Relaxed structures: Sc2FeIn

In Sc2FeIn, every Sc atom was replaced by Zr, La, Lu or Hf. Each began in the structure of Sc2FeIn, and the atoms and the lattice relaxed within its symmetry.

Sc2FeIn (P4/mmm), relaxed in PBEsol (VASP) (doubtful):
{"group": "P4/mmm", "cell": {"a": 3.155, "c": 7.269}, "sites": [["Fe", "1c", 0.5, 0.5, 0], ["In", "1d", 0.5, 0.5, 0.5], ["Sc", "2g", 0, 0, 0.2016]]}

Sc2FeIn (P4/mmm), relaxed in LDA (GPAW):
{"group": "P4/mmm", "cell": {"a": 3.107, "c": 7.191}, "sites": [["Fe", "1c", 0.5, 0.5, 0], ["In", "1d", 0.5, 0.5, 0.5], ["Sc", "2g", 0, 0, 0.2017]]}

Sc2FeIn (P4/mmm), relaxed in OFR2 (VASP):
{"group": "P4/mmm", "cell": {"a": 3.187, "c": 7.179}, "sites": [["Fe", "1c", 0.5, 0.5, 0], ["In", "1d", 0.5, 0.5, 0.5], ["Sc", "2g", 0, 0, 0.2043]]}

Zr2FeIn (P4/mmm), spin-polarized, relaxed in PBEsol (VASP):
{"group": "P4/mmm", "cell": {"a": 3.157, "c": 7.468}, "sites": [["Fe", "1c", 0.5, 0.5, 0], ["In", "1d", 0.5, 0.5, 0.5], ["Zr", "2g", 0, 0, 0.2059]]}

Zr2FeIn (P4/mmm), spin-polarized, relaxed in r2SCAN (VASP) (doubtful: it relaxed to a cell whose proportions differ from the given one's by over 8%):
{"group": "P4/mmm", "cell": {"a": 3.301, "c": 7.174}, "sites": [["Fe", "1c", 0.5, 0.5, 0], ["In", "1d", 0.5, 0.5, 0.5], ["Zr", "2g", 0, 0, 0.2131]]}

La2FeIn (P4/mmm), spin-polarized, unstable to distortion according to a learned potential, relaxed in r2SCAN (VASP) (doubtful):
{"group": "P4/mmm", "cell": {"a": 3.749, "c": 7.9}, "sites": [["Fe", "1c", 0.5, 0.5, 0], ["In", "1d", 0.5, 0.5, 0.5], ["La", "2g", 0, 0, 0.2217]]}

Hf2FeIn (P4/mmm), spin-polarized, relaxed in PBEsol (VASP) (doubtful):
{"group": "P4/mmm", "cell": {"a": 3.114, "c": 7.468}, "sites": [["Fe", "1c", 0.5, 0.5, 0], ["Hf", "2g", 0, 0, 0.2037], ["In", "1d", 0.5, 0.5, 0.5]]}

Hf2FeIn (P4/mmm), spin-polarized, relaxed in r2SCAN (VASP) (doubtful: it relaxed to a cell whose proportions differ from the given one's by over 8%):
{"group": "P4/mmm", "cell": {"a": 3.249, "c": 7.112}, "sites": [["Fe", "1c", 0.5, 0.5, 0], ["Hf", "2g", 0, 0, 0.2111], ["In", "1d", 0.5, 0.5, 0.5]]}

Hf2FeIn (P4/mmm), spin-polarized, relaxed in OFR2 (VASP):
{"group": "P4/mmm", "cell": {"a": 3.179, "c": 7.27}, "sites": [["Fe", "1c", 0.5, 0.5, 0], ["Hf", "2g", 0, 0, 0.2071], ["In", "1d", 0.5, 0.5, 0.5]]}

Lu2FeIn (P4/mmm), held on the lattice of Sc2FeIn, relaxed in PBEsol (VASP):
{"group": "P4/mmm", "cell": {"a": 3.155, "c": 7.268}, "sites": [["Fe", "1c", 0.5, 0.5, 0], ["In", "1d", 0.5, 0.5, 0.5], ["Lu", "2g", 0, 0, 0.2079]]}

Lu2FeIn (P4/mmm), held on the lattice of Sc2FeIn, relaxed in r2SCAN (VASP):
{"group": "P4/mmm", "cell": {"a": 3.219, "c": 7.19}, "sites": [["Fe", "1c", 0.5, 0.5, 0], ["In", "1d", 0.5, 0.5, 0.5], ["Lu", "2g", 0, 0, 0.2104]]}

Lu2FeIn (P4/mmm), held on the lattice of Sc2FeIn, relaxed in OFR2 (VASP):
{"group": "P4/mmm", "cell": {"a": 3.187, "c": 7.18}, "sites": [["Fe", "1c", 0.5, 0.5, 0], ["In", "1d", 0.5, 0.5, 0.5], ["Lu", "2g", 0, 0, 0.2099]]}
